Relaxed structures: amorphous Ge14Se69Te11S6

A learned potential made each cell by melting and quenching, and DFT then relaxed it at 0 K.

A cell of the glass, with its volume free (14 Ge, 6 S, 69 Se and 11 Te atoms), relaxed in r2SCAN+rVV10:
100
Lattice="14.6757 0 0 0 14.6757 0 0 0 14.6757" pbc="T T T"
Se 0.044 7.273 0.087
Se 10.526 4.996 0.157
Se 13.278 1.504 0.263
Se 4.151 0.836 0.409
Se 5.014 10.06 0.369
Se 3.301 13.31 0.391
Se 7.244 13.471 0.374
Se 3.88 6.7 0.796
Te 3.226 4.255 0.933
Ge 5.319 12.319 1.198
Se 11.823 9.342 1.398
Se 7.453 5.615 1.636
Te 1.006 9.124 1.608
Te 8.154 8.043 1.877
Se 2.56 7.431 2.666
Se 12.271 7.474 2.74
Se 12.809 11.075 2.664
Se 10.923 12.47 2.716
Se 13.982 4.765 3.035
Se 2.213 0.839 3.182
Se 0.377 14.027 3.217
Te 5.574 5.384 3.388
Te 4.066 10.112 3.462
Se 5.596 12.242 3.554
Te 8.119 0.109 3.73
Te 10.475 1.489 3.683
Se 13.559 2.649 3.986
Se 10.2 3.959 3.995
Se 9.589 11.155 4.173
Se 10.605 7.293 4.372
Ge 1.094 2.249 4.784
Se 4.603 2.252 4.844
Se 6.55 3.707 5.046
Ge 0.108 5.46 5.159
Se 0.54 7.792 5.305
S 1.964 4.201 5.472
Ge 0.669 13.493 5.53
Se 2.696 10.339 5.716
Se 11.142 8.915 6.02
Se 5.14 0.414 6.132
Ge 9.927 12.504 6.091
Se 9.436 4.561 6.232
Se 7.64 8.512 6.229
Se 2.747 12.599 6.213
Se 8.216 14.135 6.202
Se 13.588 12.108 6.327
Se 11.909 13.792 6.29
Se 0.938 0.878 6.723
S 13.176 5.046 6.664
Se 5.413 7.919 6.68
Se 5.948 11.847 7.586
Se 0.93 7.753 7.651
Se 9.694 2.843 7.793
Se 5.046 4.192 7.935
Ge 7.693 10.264 7.883
Ge 13.509 6.726 8.122
Se 9.818 11.275 8.13
Se 11.481 7.937 8.155
Se 13.253 2.366 8.371
Ge 5.88 6.368 8.448
Se 4.706 0.715 8.452
Se 8.263 6.357 8.734
Se 6.769 1.684 9.154
Se 11.41 3.473 9.302
S 3.231 9.886 9.346
Se 13.271 0.336 9.603
Ge 5.226 10.863 9.626
Te 8.554 14.622 9.579
Se 14.614 11.268 9.842
Se 1.747 3.829 9.865
Ge 4.021 4.453 10.045
Se 7.044 9.394 10.01
Se 0.842 0.175 10.196
S 13.552 6.059 10.295
Se 8.315 4.852 10.524
Se 4.631 6.714 10.451
Ge 2.045 11.04 10.836
Se 11.396 12.288 10.886
Se 0.8 6.918 10.968
Se 3.223 13.089 11.21
S 5.191 12.106 11.465
Ge 13.344 11.419 11.872
Se 4.564 3.188 12.013
Se 9.047 0.01 12.128
Ge 2.179 3.033 12.07
S 12.78 9.295 12.31
Se 1.099 0.954 12.397
Se 7.882 6.252 12.403
Se 9.574 7.783 12.445
Te 9.413 12.195 12.527
Ge 0.138 8.453 12.691
Se 12.676 2.627 12.936
Se 1.915 10.018 12.993
Se 10.45 3.169 13.309
Te 6.116 0.547 13.493
Se 11.444 6.737 13.681
Se 14.238 12.428 13.856
Se 1.269 4.117 14.004
Se 7.172 9.202 14.515
Te 12.263 13.913 14.582

A cell of the glass, with its volume free (14 Ge, 6 S, 69 Se and 11 Te atoms), relaxed in r2SCAN+rVV10:
100
Lattice="14.5488 0 0 0 14.5488 0 0 0 14.5488" pbc="T T T"
Se 7.628 1.776 0.231
Se 5.343 9.747 0.365
Se 3.636 13.402 0.383
Se 2.33 7.085 0.609
Ge 4.24 5.718 0.833
Te 12.412 9.842 0.799
Te 9.627 0.356 0.944
S 3.655 3.538 0.961
Se 8.61 10.5 1.142
Se 10.549 4.237 1.193
Se 12.47 12.323 1.172
S 0.97 1.53 1.545
Te 11.513 6.664 1.477
Ge 2.631 11.702 1.668
Se 7.411 3.495 1.806
Se 13.436 0.9 1.851
Se 7.236 12.206 2.004
Se 7.97 8.404 2.059
Se 4.467 0.18 2.19
Se 14.406 9.295 2.317
Ge 5.159 3.556 2.617
Te 4.318 10.005 2.727
Se 0.816 4.684 2.938
S 5.217 5.818 2.864
Ge 2.232 0.35 3.041
Se 8.728 13.693 3.01
Se 9.834 7.514 3.197
Se 1.229 12.739 3.283
S 12.351 12.28 3.599
Se 13.189 4.309 3.775
Ge 13.101 1.942 4.01
S 11.55 10.518 4.014
Se 10.729 1.596 4.131
Se 1.558 6.442 4.286
Se 13.19 8.991 4.364
Se 4.91 2.072 4.457
Se 2.544 1.7 4.978
Se 9.783 4.861 5.285
Se 2.76 9.455 5.299
Se 6.149 11.496 5.361
Se 14.313 0.913 5.686
Se 6.016 7.582 5.949
Te 3.078 5.4 6.02
Ge 10.324 2.714 6.163
Te 8.491 8.396 6.173
Ge 4.941 9.647 6.358
Se 2.636 12.797 6.722
Se 1.469 10.771 6.799
Te 13.085 12.707 6.834
Se 8.304 1.688 6.998
Se 7.019 3.711 6.975
Se 10.565 13.066 7.022
Se 9.533 6.367 7.185
Se 7.16 12.312 7.311
Se 1.312 4.15 7.483
Se 12.752 10.241 7.593
Se 12.133 2.506 7.677
Te 14.063 5.916 7.671
Se 5.119 2.928 8.08
Se 1.257 7.67 8.375
Se 5.634 13.816 8.352
Ge 3.885 12.176 8.643
Se 4.726 9.955 8.673
Se 1.336 0.676 9.235
Se 10.476 3.327 9.212
Se 10.213 12.553 9.306
Ge 11.397 10.455 9.505
Se 10.694 8.167 9.664
Se 5.716 6.266 9.961
Se 0.165 8.936 9.99
Te 0.218 2.706 10.208
Ge 5.583 3.902 10.205
Se 11.768 4.896 10.516
S 2.582 12.018 10.452
Te 8.036 0.91 10.73
Se 7.116 12.302 10.862
Ge 2.389 14.143 11.118
Se 7.726 3.457 11.156
Se 12.653 1.669 11.404
Se 2.465 5.199 11.662
Se 12.328 10.584 11.727
Se 4.598 0.318 11.843
Se 3.885 3.304 11.781
Se 3.664 8.867 11.757
Te 13.329 13.827 11.757
Ge 4.368 6.611 11.88
Ge 11.464 8.362 11.904
Se 0.611 7.914 12.07
Se 8.042 9.289 12.111
Se 9.771 0.316 12.32
Se 8.798 11.582 12.287
Se 10.608 4.528 12.521
Se 13.12 6.776 12.599
Se 5.539 12.866 12.629
Se 0.951 14.146 13.025
Se 9.619 8.196 13.44
Se 5.843 6.11 13.68
Se 11.924 3.292 14.147
Ge 3.275 8.999 14.1
Se 1.522 10.572 14.396

A cell of the glass, with its volume free (14 Ge, 6 S, 69 Se and 11 Te atoms), relaxed in r2SCAN+rVV10:
100
Lattice="14.6955 0 0 0 14.6955 0 0 0 14.6955" pbc="T T T"
Se 7.642 1.455 0.233
Se 7.217 10.584 0.4
S 4.858 13.312 0.514
Ge 12.882 11.363 0.645
S 4.318 8.045 0.832
Se 8.579 14.122 0.99
Se 11.905 2.442 1.298
S 1.712 14.408 1.329
Se 10.005 3.636 1.417
Se 0.741 2.966 1.497
Ge 2.293 8.73 1.501
S 12.852 9.308 1.52
Se 6.664 4.763 1.637
Se 2.598 1.611 2.021
Se 7.598 6.917 1.981
Se 13.179 12.81 2.513
Se 10.57 5.788 2.575
Se 2.394 10.868 2.563
Ge 5.517 7.828 2.698
Se 5.234 13.262 2.669
Se 12.844 5.852 2.771
Se 2.86 5.481 2.937
Se 1.205 7.132 2.926
Te 7.109 11.391 3.075
Ge 11.511 9.816 3.296
Te 11.644 0.902 3.495
Se 9.333 9.081 3.524
S 11.309 12.066 3.459
S 5.734 9.612 4.027
Se 0.654 10.502 4.098
Se 4.491 6.42 4.338
Se 0.687 2.659 4.482
Se 6.134 1.233 4.64
Se 0.116 0.361 4.7
Se 9.981 2.26 4.797
Te 8.403 0.201 5.134
Se 13.397 5.721 5.101
Se 12.856 8.92 5.096
Se 2.26 14.088 5.193
Se 13.345 3.423 5.52
Se 6.475 12.475 5.661
Se 1.732 9.214 5.757
Te 9.524 7.242 6.194
Se 11.234 9.047 6.773
Ge 5.794 1.835 6.901
Se 3.526 2.473 7.18
Te 7.734 10.984 7.267
Se 14.544 12.378 7.397
Se 7.392 3.513 7.518
Se 10.011 12.08 7.466
Te 2.733 0.089 7.562
Ge 1.508 10.674 7.627
Se 4.417 9.156 7.937
Se 11.293 4.005 7.984
Se 14.476 1.907 8.149
Se 3.726 11.376 8.242
Se 6.336 0.149 8.523
Te 13.803 4.449 8.611
Te 9.778 5.917 8.642
Se 10.183 1.143 8.675
Se 2.591 5.885 8.913
Ge 7.939 1.826 9.086
Se 13.151 11.492 9.198
Se 4.833 5.339 9.374
Ge 2.917 8.151 9.527
Se 0.851 9.276 9.491
Te 9.7 13.507 9.625
Se 7.224 7.89 9.791
Se 9.246 9.023 9.89
Se 14.661 0.98 10.228
Se 12.235 13.212 10.398
Se 2.26 1.486 10.857
Se 12.486 7.522 10.915
Se 14.047 4.366 11.095
Se 7.454 2.653 11.262
Se 8.949 10.74 11.481
Ge 5.002 6.17 11.616
Te 12.069 2.651 11.827
Se 7.325 6.578 11.818
Se 3.708 8.163 11.777
Se 12.788 9.627 11.915
Se 10.351 4.559 12.16
Se 6.907 13.523 12.233
Se 2.73 14.363 12.224
Se 10.418 0.34 12.466
Ge 8.156 0.851 12.659
Ge 11.707 6.404 12.865
Ge 10.658 9.898 12.963
Te 0.889 6.814 13.133
Se 4.417 4.587 13.293
Se 13.746 14.187 13.509
Se 14.571 11.955 13.741
Se 1.106 2.776 13.808
Ge 1.214 0.416 13.935
Se 10.077 7.808 13.919
Se 6.66 4.36 14.034
Se 1.099 9.119 14.182
Se 13.541 5.852 14.321
Se 10.768 11.797 14.371
Ge 6.945 12.838 14.518

A cell of the glass, with its volume free (14 Ge, 6 S, 69 Se and 11 Te atoms), relaxed in r2SCAN+rVV10:
100
Lattice="14.5751 0 0 0 14.5751 0 0 0 14.5751" pbc="T T T"
Se 8.027 2.616 0.033
Se 12.02 1.567 0.146
Se 5.474 10.073 0.192
Ge 10.357 3.227 0.263
Se 3.46 1.995 0.55
S 9.225 13.9 1.338
Te 12.637 7.156 1.523
Ge 0.978 9.376 1.52
S 2.077 11.335 1.458
Se 9.338 11.717 1.548
Se 2.561 14.537 1.57
Ge 11.285 0.133 1.907
Se 13.079 13.155 1.925
Se 13.258 9.605 2.039
Se 5.031 2.627 2.168
Se 6.543 5.429 2.159
Se 7.579 7.523 2.276
Se 10.174 4.267 2.401
Se 3.878 7.538 2.417
Te 5.509 10.39 2.709
Te 5.998 13.121 2.674
Se 1.766 7.977 3.275
Se 9.253 2.442 3.549
Se 0.697 4.947 3.488
Se 3.779 14.153 3.499
Se 0.032 2.719 3.669
Se 13.148 6.044 3.732
Se 3.685 3.702 3.849
Se 11.108 1.093 4.087
Se 13.663 13.681 4.186
Ge 5.398 5.3 4.285
Se 8.765 7.246 4.345
S 1.349 11.612 4.611
Se 9.546 9.36 4.728
Se 4.63 7.418 5.041
Te 8.469 12.858 5.041
Se 13.7 11.6 5.242
Se 2.622 10.194 5.603
Se 7.697 10.568 5.741
Se 6.807 4.253 5.87
Se 0.439 2.227 5.973
Se 10.746 12.89 6.325
Se 14.308 7.571 6.532
Se 10.168 5.476 6.993
Se 5.072 12.811 7.016
Se 3.239 3.978 7.142
Se 4.059 0.369 7.307
Se 13.694 3.628 7.254
Se 11.806 2.16 7.481
Se 5.19 7.33 7.49
Ge 5.353 4.993 7.603
Se 3.54 11.172 7.598
Se 8.352 1.802 7.74
Se 1.784 7.62 7.691
Te 0.007 13.314 7.953
Se 12.742 8.202 8.144
Ge 9.994 3.454 8.223
Te 8.673 7.2 8.263
Ge 10.056 12.681 8.573
Te 1.792 5.32 8.75
Se 10.116 10.341 8.823
S 7.959 13.186 9.079
Se 0.655 11.263 9.286
Se 0.811 0.705 9.39
Se 12.285 6.345 9.491
Te 3.291 0.31 9.736
Se 5.988 4.292 9.749
Se 6.925 9.405 9.788
Se 11.67 13.982 9.763
Ge 8.338 0.687 9.853
Ge 7.978 5.527 10.175
Se 9.812 4.033 10.516
Se 13.477 10.405 10.647
S 3.529 9.791 10.904
Ge 8.955 10.042 10.884
Se 6.498 1.301 11.234
Se 10.234 0.51 11.274
Se 13.499 2.844 11.309
Se 13.677 6.769 11.446
Se 5.358 8.673 11.436
Se 2.938 3.462 11.59
Se 2.997 5.798 11.704
Se 10.491 8.427 11.741
Te 3.34 11.907 12.097
Se 7.731 6.552 12.337
S 8.545 11.644 12.358
Ge 13.201 4.755 12.648
Ge 0.919 2.702 12.684
Te 13.829 10.974 13.069
Se 1.442 0.554 13.286
Se 6.174 5.053 13.298
Te 7.447 0.45 13.436
Se 11.986 12.712 13.452
Se 11.008 5.142 13.563
Se 4.178 6.183 13.727
Se 1.679 8.575 13.946
Ge 10.143 11.25 13.911
Se 10.364 8.886 14.044
Se 0.289 4.401 14.283
Ge 3.148 10.477 14.253

A cell of the glass, with its volume free (14 Ge, 6 S, 69 Se and 11 Te atoms), relaxed in r2SCAN+rVV10:
100
Lattice="14.596 0 0 0 14.596 0 0 0 14.596" pbc="T T T"
Se 2.242 12.582 0.321
Ge 7.337 12.343 0.409
Se 1.447 3.746 0.528
Te 11.133 11.143 0.499
Se 5.079 3.203 0.643
Se 7.934 9.991 0.578
Ge 9.942 4.508 0.717
Ge 1.839 6.114 0.707
Se 9.211 13.774 0.836
Te 13.127 13.021 1.146
Te 12.307 1.677 1.197
Se 7.799 1.055 1.275
Se 12.231 4.287 1.293
Se 2.352 0.116 1.558
Se 2.081 9.911 1.623
Se 3.144 3.111 2.038
S 5.802 12.678 2.009
Se 8.484 4.04 2.521
Se 7.685 6.481 2.637
Te 6.69 9.309 2.701
Te 13.924 9.202 2.773
Ge 6.642 14.506 3.003
Se 2.103 6.408 3.055
Se 3.194 8.505 3.133
Te 0.504 0.823 3.268
Se 11.507 8.489 3.343
Se 10.998 0.996 3.392
Se 9.409 11.643 3.501
Se 0.145 3.51 3.698
Se 4.75 1.005 3.951
Te 12.954 12.839 4.37
Se 11.728 6.429 4.474
Se 8.45 9.689 4.532
Te 10.888 3.149 4.689
Se 14.466 10.818 4.679
Se 7.457 6.724 4.955
Se 7.869 14.195 5.027
Se 5.116 6.331 5.344
Se 10.73 12.125 5.413
Se 1.733 0.912 5.634
Ge 6.281 1.216 5.764
Se 7.158 3.417 5.83
Se 2.594 13.354 5.916
Se 14.535 3.777 5.954
Se 12.54 2.591 6.526
Se 0.598 7.898 6.458
Se 10.614 6.378 6.565
Se 3.759 9.783 6.75
Se 8.7 2.749 7.471
Se 13.363 8.949 7.469
S 1.438 12.443 7.544
Ge 5.384 6.958 7.626
Se 5.79 9.296 7.808
Se 5.35 0.829 7.913
Ge 2.282 8.432 8.088
Ge 12.256 6.97 8.211
S 10.152 14.345 8.161
Te 12.098 12.966 8.632
S 13.86 5.485 8.686
Se 7.254 5.98 8.706
Se 3.361 6.398 8.711
Ge 6.919 2.31 8.963
Se 11.023 10.722 9.088
Se 7.284 12.309 9.277
Se 2.8 12.722 9.292
Se 13.719 1.598 9.509
Se 5.956 4.348 9.819
Se 1.504 9.764 9.909
Se 10.707 7.045 10.048
Ge 8.849 13.961 9.974
Se 11.921 2.706 10.536
Se 2.87 1.427 10.628
Ge 13.192 4.722 10.684
Se 7.813 1.289 10.895
Se 14.555 8.356 11.033
Se 4.954 9.95 11.126
Te 0.818 12.802 11.165
Ge 0.618 1.947 11.339
Ge 10.555 11.138 11.405
Ge 6.883 11.303 11.383
Se 0.645 4.302 11.803
Se 10.182 13.434 11.84
Se 4.045 2.958 11.934
Se 12.067 6.433 11.872
Se 8.661 9.82 11.965
Se 8.276 6.193 12.534
Se 2.724 13.453 12.826
Se 12.297 10.408 12.87
Se 6.41 13.044 12.931
Se 7.495 4.082 13.1
Se 13.449 13.633 13.07
Te 0.976 8.986 13.432
Se 4.298 10.103 13.398
Se 14.451 1.165 13.478
Se 9.55 3.023 13.489
S 4.915 1.732 13.655
Se 3.676 6.373 13.794
Se 5.113 8.146 14.353
Se 9.323 6.764 14.593
S 14.545 7.135 14.578

A cell of the glass, with its volume free (14 Ge, 6 S, 69 Se and 11 Te atoms), relaxed in r2SCAN+rVV10:
100
Lattice="14.5521 0 0 0 14.5521 0 0 0 14.5521" pbc="T T T"
Se 10.656 1.236 0.041
Ge 2.814 11.549 0.031
Se 1.296 1.767 0.097
Te 11.953 11.768 0.107
Se 7.043 0.991 0.45
S 2.966 9.381 0.558
Se 8.511 2.682 1.108
Se 3.36 2.026 1.298
S 5.768 7.655 1.326
Se 13.54 6.861 1.423
Ge 7.57 6.363 1.79
Se 12.473 13.44 1.974
Se 3.018 12.774 2.059
S 14.455 10.309 2.221
Se 6.732 4.168 2.265
Se 11.842 8.201 2.305
Se 6.583 14.54 2.566
Se 7.762 10.973 2.811
Se 10.919 4.558 3.045
Ge 1.531 11.385 3.29
Se 8.35 13.198 3.313
Ge 13.155 11.718 3.445
S 8.416 7.42 3.563
Te 2.804 2.355 3.727
Ge 10.547 6.788 3.724
Se 2.2 7.74 3.75
Se 5.658 10.655 3.801
Se 10.594 1.12 3.88
Se 11.191 10.907 4.535
Ge 9.772 3.239 4.671
Se 2.777 9.809 4.668
S 0.254 12.613 4.676
Se 2.925 14.542 4.754
Se 12.646 1.273 4.988
Se 14.227 5.244 4.967
Te 7.195 3.464 5.078
Te 5.307 13.885 5.532
Ge 0.778 7.233 5.612
Se 5.401 7.393 5.636
Se 14.298 9.384 5.929
Ge 6.104 9.669 5.995
Se 10.875 7.143 6.074
Ge 11.96 9.248 6.117
Se 8.347 10.198 6.644
Se 12.708 14.09 6.644
Se 10.305 3.702 6.934
Se 8.072 12.52 6.968
Se 13.489 4.574 7.099
Se 5.442 1.259 7.187
Se 0.58 1.554 7.348
Se 8.255 2.535 7.382
Se 2.434 3.123 7.387
Te 6.362 5.877 7.421
Se 2.119 6.882 7.531
Se 4.652 10.681 7.647
Te 2.039 14.051 7.593
Ge 1.05 4.871 8.193
Se 11.32 10.374 8.245
Se 11.043 14.44 8.201
Se 0.948 10.066 8.848
S 12.694 7.235 9.18
Se 8.855 7.771 9.236
Se 4.823 0.277 9.252
Te 13.566 11.712 9.303
Ge 7.541 12.408 9.345
Se 5.126 6.881 9.481
Se 5.961 10.619 9.579
Te 9.573 5.37 9.798
Ge 11.026 8.514 9.821
Se 1.337 13.212 10.025
Te 12.158 1.421 10.141
Se 4.13 4.783 10.098
Se 6.957 0.009 10.185
Se 0.726 4.862 10.531
Se 9.893 2.236 10.672
Te 12.692 5.144 10.666
Se 2.426 10.169 10.697
Se 9.297 11.842 10.737
Se 0.924 0.734 11.09
Se 7.641 4.486 11.21
Se 2.645 8.091 11.719
Se 12.193 13.937 11.883
Se 10.981 9.184 12.115
Se 3.705 5.07 12.375
Se 6.339 8.054 12.392
Te 9.689 14.219 12.416
Se 13.241 2.903 12.52
Se 13.173 8.658 12.741
Ge 7.22 5.933 13.001
Se 4.192 14.385 13.07
Se 4.641 12.069 13.157
Ge 1.803 14.502 13.198
Se 0.852 12.33 13.475
Se 5.488 4.385 13.741
Se 13.002 6.485 13.698
Se 11.305 3.317 13.759
Se 1.594 8.22 13.827
Se 9.547 12.336 14.286
Se 9.045 6.237 14.497
Se 6.729 9.075 14.508
